Relaxed structures from a DFT study of Si2Cl6 adsorbed on Si-terminated NbSi2(10-12)

They can include metastable forms and reference structures, such as a clean host or a free molecule. Learned potentials proposed many of the starting structures, and made any amorphous part.

A slab (Cl6Nb27Si62), relaxed in rev-vdW-DF2 with the first 45 atoms held:
95
Lattice="14.3393 0 0 -4.658 10.7008 0 0 0 27.5" pbc="T T F"
Si 10.837 1.617 6
Si 6.56 2.243 6.037
Si -0.275 5.184 6
Si 9.787 5.81 6.037
Si 2.952 8.751 6
Si -1.325 9.377 6.037
Si 13.782 0.504 6.487
Si 2.67 4.071 6.487
Si 5.897 7.638 6.487
Nb 8.364 0.541 6.881
Si 4.105 1.081 6.863
Nb 11.592 4.108 6.881
Si 7.332 4.648 6.863
Nb 0.479 7.674 6.881
Si 10.559 8.215 6.863
Nb 0.284 2.986 7.313
Nb 3.511 6.553 7.313
Nb 6.738 10.12 7.313
Nb 1.702 0.082 7.744
Nb 4.929 3.648 7.744
Nb 8.156 7.215 7.744
Si 9.119 3.031 7.763
Si -1.993 6.598 7.763
Si 1.234 10.165 7.763
Si 12.238 1.901 8.138
Si 1.126 5.468 8.138
Si 4.353 9.035 8.138
Si 6.803 2.023 8.588
Si 2.526 2.649 8.626
Si 10.03 5.59 8.588
Si 5.753 6.216 8.626
Si -1.082 9.157 8.588
Si 8.981 9.783 8.626
Si 9.748 0.911 9.076
Si -1.364 4.478 9.076
Si 1.863 8.045 9.076
Nb 4.331 0.947 9.47
Si 0.071 1.487 9.451
Nb 7.558 4.514 9.47
Si 3.298 5.054 9.451
Nb 10.785 8.081 9.47
Si 6.525 8.621 9.451
Nb 10.589 3.393 9.901
Nb -0.523 6.96 9.901
Nb 2.704 10.526 9.901
Nb 12.007 0.494 10.309
Si 5.085 3.424 10.323
Nb 0.894 4.06 10.309
Si 8.312 6.991 10.323
Nb 4.121 7.628 10.306
Si -2.8 10.559 10.324
Si 8.221 2.304 10.712
Si 11.448 5.872 10.713
Si 0.337 9.437 10.715
Si 12.836 3.07 11.182
Si 1.723 6.636 11.176
Si 4.951 10.2 11.175
Si 2.728 2.431 11.257
Si 5.953 5.998 11.258
Si 9.181 9.566 11.257
Si 5.708 1.326 11.709
Si 8.934 4.893 11.712
Si -2.177 8.461 11.707
Nb 0.31 1.384 12.036
Nb 3.537 4.951 12.032
Nb 6.764 8.517 12.037
Si 10.462 1.902 12.215
Si -0.645 5.465 12.219
Si 2.578 9.035 12.221
Nb 3.357 0.204 12.412
Nb 6.584 3.771 12.41
Nb 9.81 7.338 12.409
Si 12.268 0.227 12.944
Nb 7.967 0.888 12.867
Si 1.161 3.796 12.945
Nb 11.193 4.452 12.866
Si 4.379 7.365 12.939
Nb 0.081 8.023 12.87
Si 4.202 2.638 13.212
Si 7.428 6.202 13.212
Si -3.678 9.771 13.209
Si 12.808 2.597 13.577
Si 8.919 3.296 13.608
Si 1.715 6.179 13.566
Si -2.199 6.862 13.594
Si 4.946 9.754 13.57
Si 1.034 10.439 13.609
Cl -0.316 4.977 16.506
Cl 3.511 5.105 16.47
Cl 3.293 8.449 16.531
Cl -0.452 8.309 16.865
Si 2.737 6.717 17.481
Si 0.376 6.578 17.588
Cl 3.508 6.732 19.377
Cl -0.195 6.337 19.54

A slab (Cl6Nb27Si62), relaxed in rev-vdW-DF2 with the first 45 atoms held:
95
Lattice="14.3393 0 0 -4.658 10.7008 0 0 0 27.5" pbc="T T F"
Si 10.837 1.617 6
Si 6.56 2.243 6.037
Si -0.275 5.184 6
Si 9.787 5.81 6.037
Si 2.952 8.751 6
Si -1.325 9.377 6.037
Si 13.782 0.504 6.487
Si 2.67 4.071 6.487
Si 5.897 7.638 6.487
Nb 8.364 0.541 6.881
Si 4.105 1.081 6.863
Nb 11.592 4.108 6.881
Si 7.332 4.648 6.863
Nb 0.479 7.674 6.881
Si 10.559 8.215 6.863
Nb 0.284 2.986 7.313
Nb 3.511 6.553 7.313
Nb 6.738 10.12 7.313
Nb 1.702 0.082 7.744
Nb 4.929 3.648 7.744
Nb 8.156 7.215 7.744
Si 9.119 3.031 7.763
Si -1.993 6.598 7.763
Si 1.234 10.165 7.763
Si 12.238 1.901 8.138
Si 1.126 5.468 8.138
Si 4.353 9.035 8.138
Si 6.803 2.023 8.588
Si 2.526 2.649 8.626
Si 10.03 5.59 8.588
Si 5.753 6.216 8.626
Si -1.082 9.157 8.588
Si 8.981 9.783 8.626
Si 9.748 0.911 9.076
Si -1.364 4.478 9.076
Si 1.863 8.045 9.076
Nb 4.331 0.947 9.47
Si 0.071 1.487 9.451
Nb 7.558 4.514 9.47
Si 3.298 5.054 9.451
Nb 10.785 8.081 9.47
Si 6.525 8.621 9.451
Nb 10.589 3.393 9.901
Nb -0.523 6.96 9.901
Nb 2.704 10.526 9.901
Nb 12.006 0.494 10.308
Si 5.085 3.425 10.323
Nb 0.894 4.061 10.309
Si 8.312 6.992 10.323
Nb 4.121 7.627 10.307
Si -2.8 10.558 10.323
Si 8.222 2.303 10.716
Si 11.448 5.871 10.711
Si 0.336 9.438 10.713
Si 12.836 3.067 11.178
Si 1.724 6.637 11.181
Si 4.95 10.203 11.177
Si 2.727 2.432 11.258
Si 5.954 5.998 11.255
Si 9.18 9.565 11.257
Si 5.709 1.326 11.709
Si 8.936 4.895 11.705
Si -2.178 8.46 11.711
Nb 0.31 1.383 12.036
Nb 3.538 4.951 12.036
Nb 6.765 8.518 12.032
Si 10.463 1.901 12.223
Si -0.65 5.469 12.214
Si 2.581 9.031 12.218
Nb 3.356 0.204 12.409
Nb 6.585 3.772 12.411
Nb 9.811 7.338 12.41
Si 12.265 0.231 12.944
Nb 7.966 0.888 12.874
Si 1.155 3.794 12.945
Nb 11.194 4.457 12.866
Si 4.389 7.36 12.942
Nb 0.082 8.019 12.866
Si 4.208 2.637 13.21
Si 7.43 6.205 13.211
Si -3.684 9.77 13.21
Si 12.828 2.618 13.572
Si 8.918 3.313 13.603
Si 1.697 6.165 13.574
Si -2.193 6.864 13.608
Si 4.942 9.741 13.566
Si 1.029 10.427 13.598
Cl 10.982 1.293 16.538
Cl 6.312 8.199 16.524
Cl 2.964 8.265 16.497
Cl 7.641 1.353 16.744
Si 4.642 8.911 17.485
Si 9.355 0.577 17.561
Cl 4.612 8.166 19.391
Cl 9.489 1.185 19.512

A slab (Cl6Nb27Si62), relaxed in rev-vdW-DF2 with the first 45 atoms held:
95
Lattice="14.3393 0 0 -4.658 10.7008 0 0 0 27.5" pbc="T T F"
Si 10.837 1.617 6
Si 6.56 2.243 6.037
Si -0.275 5.184 6
Si 9.787 5.81 6.037
Si 2.952 8.751 6
Si -1.325 9.377 6.037
Si 13.782 0.504 6.487
Si 2.67 4.071 6.487
Si 5.897 7.638 6.487
Nb 8.364 0.541 6.881
Si 4.105 1.081 6.863
Nb 11.592 4.108 6.881
Si 7.332 4.648 6.863
Nb 0.479 7.674 6.881
Si 10.559 8.215 6.863
Nb 0.284 2.986 7.313
Nb 3.511 6.553 7.313
Nb 6.738 10.12 7.313
Nb 1.702 0.082 7.744
Nb 4.929 3.648 7.744
Nb 8.156 7.215 7.744
Si 9.119 3.031 7.763
Si -1.993 6.598 7.763
Si 1.234 10.165 7.763
Si 12.238 1.901 8.138
Si 1.126 5.468 8.138
Si 4.353 9.035 8.138
Si 6.803 2.023 8.588
Si 2.526 2.649 8.626
Si 10.03 5.59 8.588
Si 5.753 6.216 8.626
Si -1.082 9.157 8.588
Si 8.981 9.783 8.626
Si 9.748 0.911 9.076
Si -1.364 4.478 9.076
Si 1.863 8.045 9.076
Nb 4.331 0.947 9.47
Si 0.071 1.487 9.451
Nb 7.558 4.514 9.47
Si 3.298 5.054 9.451
Nb 10.785 8.081 9.47
Si 6.525 8.621 9.451
Nb 10.589 3.393 9.901
Nb -0.523 6.96 9.901
Nb 2.704 10.526 9.901
Nb 12.006 0.493 10.31
Si 5.085 3.424 10.323
Nb 0.894 4.06 10.311
Si 8.313 6.992 10.324
Nb 4.121 7.628 10.309
Si -2.801 10.56 10.323
Si 8.221 2.304 10.712
Si 11.447 5.873 10.713
Si 0.337 9.438 10.711
Si 12.835 3.069 11.183
Si 1.723 6.636 11.18
Si 4.95 10.204 11.182
Si 2.726 2.431 11.257
Si 5.951 5.996 11.251
Si 9.18 9.565 11.255
Si 5.708 1.325 11.711
Si 8.934 4.894 11.712
Si -2.177 8.462 11.703
Nb 0.31 1.385 12.036
Nb 3.537 4.951 12.036
Nb 6.763 8.517 12.036
Si 10.462 1.901 12.215
Si -0.647 5.465 12.217
Si 2.577 9.037 12.216
Nb 3.358 0.204 12.41
Nb 6.583 3.771 12.409
Nb 9.811 7.34 12.413
Si 12.268 0.224 12.948
Nb 7.967 0.887 12.868
Si 1.156 3.798 12.949
Nb 11.194 4.452 12.864
Si 4.383 7.362 12.945
Nb 0.082 8.024 12.863
Si 4.203 2.638 13.209
Si 7.417 6.204 13.204
Si -3.679 9.776 13.204
Si 12.81 2.597 13.578
Si 8.918 3.296 13.603
Si 1.712 6.18 13.576
Si -2.189 6.865 13.586
Si 4.928 9.737 13.578
Si 1.034 10.431 13.608
Cl 9.239 7.328 16.382
Cl -0.695 5.455 16.605
Cl -2.258 8.97 17.034
Cl 10.748 3.911 17.24
Si 10.822 7.488 17.679
Si -2.352 5.437 17.815
Cl 10.099 7.967 19.534
Cl -1.744 5.14 19.748

A slab (Cl6Nb27Si62), relaxed in rev-vdW-DF2 with the first 45 atoms held:
95
Lattice="14.3393 0 0 -4.658 10.7008 0 0 0 27.5" pbc="T T F"
Si 10.837 1.617 6
Si 6.56 2.243 6.037
Si -0.275 5.184 6
Si 9.787 5.81 6.037
Si 2.952 8.751 6
Si -1.325 9.377 6.037
Si 13.782 0.504 6.487
Si 2.67 4.071 6.487
Si 5.897 7.638 6.487
Nb 8.364 0.541 6.881
Si 4.105 1.081 6.863
Nb 11.592 4.108 6.881
Si 7.332 4.648 6.863
Nb 0.479 7.674 6.881
Si 10.559 8.215 6.863
Nb 0.284 2.986 7.313
Nb 3.511 6.553 7.313
Nb 6.738 10.12 7.313
Nb 1.702 0.082 7.744
Nb 4.929 3.648 7.744
Nb 8.156 7.215 7.744
Si 9.119 3.031 7.763
Si -1.993 6.598 7.763
Si 1.234 10.165 7.763
Si 12.238 1.901 8.138
Si 1.126 5.468 8.138
Si 4.353 9.035 8.138
Si 6.803 2.023 8.588
Si 2.526 2.649 8.626
Si 10.03 5.59 8.588
Si 5.753 6.216 8.626
Si -1.082 9.157 8.588
Si 8.981 9.783 8.626
Si 9.748 0.911 9.076
Si -1.364 4.478 9.076
Si 1.863 8.045 9.076
Nb 4.331 0.947 9.47
Si 0.071 1.487 9.451
Nb 7.558 4.514 9.47
Si 3.298 5.054 9.451
Nb 10.785 8.081 9.47
Si 6.525 8.621 9.451
Nb 10.589 3.393 9.901
Nb -0.523 6.96 9.901
Nb 2.704 10.526 9.901
Nb 12.006 0.494 10.306
Si 5.085 3.426 10.323
Nb 0.894 4.061 10.309
Si 8.312 6.991 10.323
Nb 4.121 7.627 10.309
Si -2.8 10.558 10.323
Si 8.222 2.303 10.715
Si 11.448 5.87 10.712
Si 0.335 9.439 10.713
Si 12.836 3.067 11.176
Si 1.724 6.637 11.182
Si 4.95 10.203 11.176
Si 2.727 2.432 11.257
Si 5.955 5.998 11.257
Si 9.18 9.565 11.258
Si 5.708 1.327 11.707
Si 8.935 4.893 11.709
Si -2.178 8.46 11.712
Nb 0.309 1.383 12.037
Nb 3.538 4.951 12.036
Nb 6.764 8.518 12.033
Si 10.463 1.901 12.221
Si -0.65 5.468 12.215
Si 2.582 9.032 12.218
Nb 3.356 0.204 12.409
Nb 6.584 3.772 12.412
Nb 9.811 7.338 12.41
Si 12.264 0.23 12.94
Nb 7.966 0.889 12.87
Si 1.156 3.793 12.944
Nb 11.194 4.455 12.867
Si 4.388 7.362 12.946
Nb 0.081 8.018 12.866
Si 4.207 2.637 13.209
Si 7.429 6.205 13.212
Si -3.684 9.769 13.212
Si 12.83 2.619 13.57
Si 8.919 3.305 13.608
Si 1.695 6.163 13.577
Si -2.193 6.863 13.608
Si 4.941 9.745 13.566
Si 1.028 10.429 13.592
Cl 11.163 1.313 16.534
Cl 2.876 8.56 16.496
Cl 6.704 8.669 16.481
Cl 7.416 1.194 16.84
Si 5.932 10.287 17.484
Si 3.569 10.161 17.576
Cl 6.689 10.301 19.386
Cl 2.982 9.933 19.524

A slab (Cl6Nb27Si62), relaxed in rev-vdW-DF2 with the first 45 atoms held:
95
Lattice="14.3393 0 0 -4.658 10.7008 0 0 0 27.5" pbc="T T F"
Si 10.837 1.617 6
Si 6.56 2.243 6.037
Si -0.275 5.184 6
Si 9.787 5.81 6.037
Si 2.952 8.751 6
Si -1.325 9.377 6.037
Si 13.782 0.504 6.487
Si 2.67 4.071 6.487
Si 5.897 7.638 6.487
Nb 8.364 0.541 6.881
Si 4.105 1.081 6.863
Nb 11.592 4.108 6.881
Si 7.332 4.648 6.863
Nb 0.479 7.674 6.881
Si 10.559 8.215 6.863
Nb 0.284 2.986 7.313
Nb 3.511 6.553 7.313
Nb 6.738 10.12 7.313
Nb 1.702 0.082 7.744
Nb 4.929 3.648 7.744
Nb 8.156 7.215 7.744
Si 9.119 3.031 7.763
Si -1.993 6.598 7.763
Si 1.234 10.165 7.763
Si 12.238 1.901 8.138
Si 1.126 5.468 8.138
Si 4.353 9.035 8.138
Si 6.803 2.023 8.588
Si 2.526 2.649 8.626
Si 10.03 5.59 8.588
Si 5.753 6.216 8.626
Si -1.082 9.157 8.588
Si 8.981 9.783 8.626
Si 9.748 0.911 9.076
Si -1.364 4.478 9.076
Si 1.863 8.045 9.076
Nb 4.331 0.947 9.47
Si 0.071 1.487 9.451
Nb 7.558 4.514 9.47
Si 3.298 5.054 9.451
Nb 10.785 8.081 9.47
Si 6.525 8.621 9.451
Nb 10.589 3.393 9.901
Nb -0.523 6.96 9.901
Nb 2.704 10.526 9.901
Nb 12.007 0.494 10.309
Si 5.085 3.425 10.323
Nb 0.894 4.06 10.307
Si 8.312 6.991 10.323
Nb 4.121 7.628 10.308
Si -2.8 10.559 10.323
Si 8.221 2.304 10.711
Si 11.448 5.872 10.713
Si 0.336 9.437 10.716
Si 12.837 3.07 11.181
Si 1.723 6.636 11.177
Si 4.95 10.201 11.178
Si 2.727 2.431 11.255
Si 5.953 5.998 11.257
Si 9.181 9.566 11.258
Si 5.709 1.328 11.705
Si 8.934 4.893 11.711
Si -2.176 8.46 11.709
Nb 0.31 1.384 12.036
Nb 3.537 4.951 12.032
Nb 6.764 8.517 12.036
Si 10.462 1.902 12.214
Si -0.646 5.464 12.218
Si 2.578 9.035 12.223
Nb 3.357 0.205 12.411
Nb 6.584 3.771 12.41
Nb 9.81 7.338 12.409
Si 12.267 0.226 12.945
Nb 7.967 0.889 12.866
Si 1.162 3.793 12.942
Nb 11.194 4.452 12.866
Si 4.38 7.364 12.944
Nb 0.081 8.022 12.874
Si 4.203 2.638 13.211
Si 7.428 6.203 13.21
Si -3.678 9.771 13.21
Si 12.809 2.597 13.574
Si 8.919 3.297 13.608
Si 1.714 6.173 13.566
Si -2.199 6.859 13.597
Si 4.942 9.751 13.572
Si 1.032 10.446 13.603
Cl 3.08 4.624 16.521
Cl -0.268 4.684 16.497
Cl 3.09 8.418 16.541
Cl -0.251 8.473 16.738
Si 1.41 5.333 17.484
Si 1.462 7.699 17.56
Cl 1.384 4.587 19.389
Cl 1.589 8.307 19.512
